Relaxed surfaces of InRh3Ca2 (P63/mmc)

Miller indices refer to the conventional cell with roughly a = 5.6 Å, c = 8.4 Å. A slab's termination, or an adsorbate's site, needn't be the most stable one. Unless it was free, the lattice is the bulk crystal's, which may come from another functional.

A (0001) slab (16 Ca, 8 In and 24 Rh atoms), relaxed in r2SCAN:
48
Lattice="5.592 0 0 0 9.6857 0 0 0 31.9659" pbc="T T F"
In 0 0.081 7.669
Ca 2.796 2.049 8.048
Ca 0 6.406 8.107
Rh 0 1.838 9.633
Rh 2.796 6.416 9.649
Rh 1.512 8.736 9.612
Rh 4.08 8.736 9.612
Rh 1.341 4.103 9.689
Rh 4.251 4.103 9.689
Ca 2.796 1.592 11.118
Ca 0 6.451 11.187
In 0 0.001 11.657
In 2.796 4.831 11.831
Ca 0 3.22 12.306
Ca 2.796 8.059 12.279
Rh 1.481 0.839 13.825
Rh 4.111 0.839 13.825
Rh 0 7.984 13.838
Rh 2.796 3.106 13.919
Rh 1.306 5.706 13.922
Rh 4.286 5.706 13.922
Ca 0 3.231 15.382
Ca 2.796 8.068 15.351
In 0 0.007 15.947
In 2.796 4.836 16.019
Ca 2.796 1.612 16.584
Ca 0 6.461 16.615
Rh 0 1.737 18.046
Rh 1.49 8.823 18.044
Rh 4.102 8.823 18.044
Rh 1.315 4.004 18.141
Rh 4.277 4.004 18.141
Rh 2.796 6.544 18.128
Ca 2.796 1.623 19.66
Ca 0 6.47 19.687
In 0 0.012 20.135
In 2.796 4.842 20.309
Ca 0 3.251 20.848
Ca 2.796 8.077 20.778
Rh 1.455 0.74 22.277
Rh 4.137 0.74 22.277
Rh 2.796 3.005 22.333
Rh 0 8.113 22.317
Rh 1.284 5.792 22.354
Rh 4.308 5.792 22.354
Ca 0 2.794 23.918
Ca 2.796 8.122 23.859
In 2.796 4.762 24.297

A (0001) slab (8 Ca, 4 In and 12 Rh atoms), relaxed in r2SCAN with the first 12 atoms held:
24
Lattice="5.592 0 0 -2.796 4.8428 0 0 0 31.3663" pbc="T T F"
In 0 0 11.746
Ca 0 3.229 12.346
Rh 1.485 0.857 13.865
Rh 4.107 0.857 13.865
Rh 2.796 3.128 13.865
Ca 0 3.229 15.383
In 0 0 15.983
Ca 2.796 1.614 16.583
Rh 0 1.715 18.101
Rh -1.311 3.986 18.101
Rh 1.311 3.986 18.101
Ca 2.796 1.614 19.62
In 0 0 7.621
Ca 2.796 1.614 8.036
Rh 0 1.724 9.644
Rh -1.303 3.981 9.644
Rh 1.303 3.981 9.644
Ca 2.796 1.614 11.144
In 0 0 20.221
Ca 0 3.229 20.769
Rh 1.451 0.838 22.309
Rh 4.141 0.838 22.309
Rh 2.796 3.167 22.309
Ca 0 3.229 23.78

A (10-12) slab (16 Ca, 8 In and 24 Rh atoms), relaxed in r2SCAN:
48
Lattice="5.592 0 0 0 12.8687 0 0 0 27.6141" pbc="T T F"
Ca 0 2.724 7.663
Ca 2.796 10.208 8.144
Rh 1.35 12.794 8.261
Rh 4.242 12.794 8.261
Rh 0 5.66 8.823
In 0 8.324 8.897
In 2.796 1.963 9.103
Ca 2.796 6.298 9.239
Rh 0 10.965 9.501
Rh 1.297 3.866 10.208
Rh 4.295 3.866 10.208
Ca 0 1.043 10.607
Ca 2.796 11.961 10.727
Rh 1.527 9.122 11.021
Rh 4.065 9.122 11.021
Ca 0 6.423 11.518
Rh 2.796 2.07 11.867
In 0 11.063 12.213
In 2.796 4.794 12.251
Rh 2.796 7.479 12.654
Ca 0 3.128 12.856
Rh 1.499 0.234 13.255
Rh 4.093 0.234 13.255
Ca 2.796 10.316 13.708
Ca 0 8.354 13.907
Rh 1.297 5.567 14.359
Rh 4.295 5.567 14.359
Ca 2.796 2.673 14.758
Rh 0 11.191 14.96
In 0 1.007 15.363
In 2.796 7.607 15.401
Rh 0 3.732 15.747
Ca 2.796 12.247 16.096
Rh 1.269 9.548 16.594
Rh 4.323 9.548 16.594
Ca 0 6.709 16.887
Ca 2.796 4.758 17.008
Rh 1.499 1.936 17.406
Rh 4.093 1.936 17.406
Rh 2.796 7.705 18.113
Ca 0 12.372 18.375
In 0 3.838 18.511
In 2.796 10.346 18.717
Rh 2.796 0.141 18.791
Rh 1.446 5.876 19.353
Rh 4.146 5.876 19.353
Ca 0 8.462 19.47
Ca 2.796 3.077 19.951

A (10-11) slab (24 Ca, 12 In and 36 Rh atoms), relaxed in r2SCAN:
72
Lattice="10.1519 0 0 -3.0803 10.7515 0 0 0 27.6335" pbc="T T F"
In 3.62 1.036 7.631
Ca 6.423 4.748 7.948
Ca 5.015 10.169 8.003
Rh -0.899 5.55 8.096
Rh 1.105 0.323 8.219
Ca 1.102 3.21 8.391
Ca -0.434 8.616 8.398
Rh 4.495 2.863 9.371
Rh 3.045 8.131 9.446
Rh 2.264 10.696 9.355
Rh 3.805 5.474 9.458
In 7.019 2.007 9.613
In 5.599 7.425 9.605
Rh 9.551 1.204 9.999
Rh 8.742 4.009 10.005
Rh 8.073 6.591 10.041
Rh 7.258 9.455 10.035
Ca 0.955 6.088 10.356
Ca 2.495 0.716 10.593
Rh 3.005 3.806 11.24
Rh 1.511 9.119 11.248
Ca 6.008 4.661 11.329
Ca 4.483 9.976 11.337
In 0.468 3.057 11.681
In -1.033 8.415 11.712
Ca 5.03 1.435 12.124
Ca 3.484 6.816 12.114
Rh 8.04 2.289 12.184
Rh 6.529 7.697 12.21
Ca 8.582 5.369 12.819
Ca 7.022 10.734 12.844
Rh 1.438 4.888 13.435
Rh 2.244 2.006 13.466
Rh 0.736 7.351 13.465
Rh -0.118 10.257 13.498
In 3.996 4.052 13.813
In 2.447 9.428 13.821
Rh 6.561 3.222 14.135
Rh 7.279 0.723 14.167
Rh 5.706 6.129 14.169
Rh 5.005 8.592 14.198
Ca -0.579 2.746 14.789
Ca -2.139 8.111 14.814
Rh 1.483 0.439 15.449
Rh -0.086 5.782 15.424
Ca 4.493 1.293 15.51
Ca 2.958 6.664 15.52
In 7.476 5.065 15.922
In 5.975 10.423 15.952
Ca 1.96 3.504 16.297
Ca 0.435 8.818 16.305
Rh 4.932 4.361 16.386
Rh 3.438 9.674 16.394
Ca 7.028 2.013 17.041
Ca 5.487 7.391 17.277
Rh -0.028 1.524 17.634
Rh -0.816 4.025 17.598
Rh -1.631 6.889 17.593
Rh -2.299 9.471 17.629
In 2.504 0.721 18.021
In 0.844 6.055 18.029
Rh 3.398 5.349 18.187
Rh 2.638 8.006 18.176
Rh 4.178 2.783 18.279
Rh 1.947 10.617 18.262
Ca 6.877 4.864 19.235
Ca 5.34 10.269 19.242
Rh 8.418 2.405 19.414
Rh 7.342 7.929 19.537
Ca 1.428 3.311 19.63
Ca 0.02 8.731 19.685
In 5.903 1.692 20.002

A (10-10) slab (12 Ca, 6 In and 18 Rh atoms), relaxed in r2SCAN:
36
Lattice="5.592 0 0 0 8.4729 0 0 0 28.135" pbc="T T F"
Ca 0 4.613 7.497
Ca 0 8.096 7.497
Rh 2.796 6.355 7.616
Rh 1.243 2.118 8.699
Rh 4.349 2.118 8.699
In 2.796 0.015 9.142
In 2.796 4.222 9.142
Rh 1.288 6.355 9.937
Rh 4.304 6.355 9.937
Ca 0 0.567 10.895
Ca 0 3.669 10.895
Rh 2.796 2.118 11.006
Rh 0 6.355 12.274
Ca 2.796 4.842 12.429
Ca 2.796 7.868 12.429
Rh 1.463 2.118 13.247
Rh 4.129 2.118 13.247
In 0 0 14.067
In 0 4.236 14.067
Rh 1.463 6.355 14.888
Rh 4.129 6.355 14.888
Ca 2.796 0.605 15.706
Ca 2.796 3.631 15.706
Rh 0 2.118 15.861
Rh 2.796 6.355 17.129
Ca 0 4.804 17.24
Ca 0 7.905 17.24
Rh 1.288 2.118 18.198
Rh 4.304 2.118 18.198
In 2.796 4.251 18.993
In 2.796 8.458 18.993
Rh 1.243 6.355 19.436
Rh 4.349 6.355 19.436
Rh 2.796 2.118 20.519
Ca 0 0.377 20.638
Ca 0 3.859 20.638
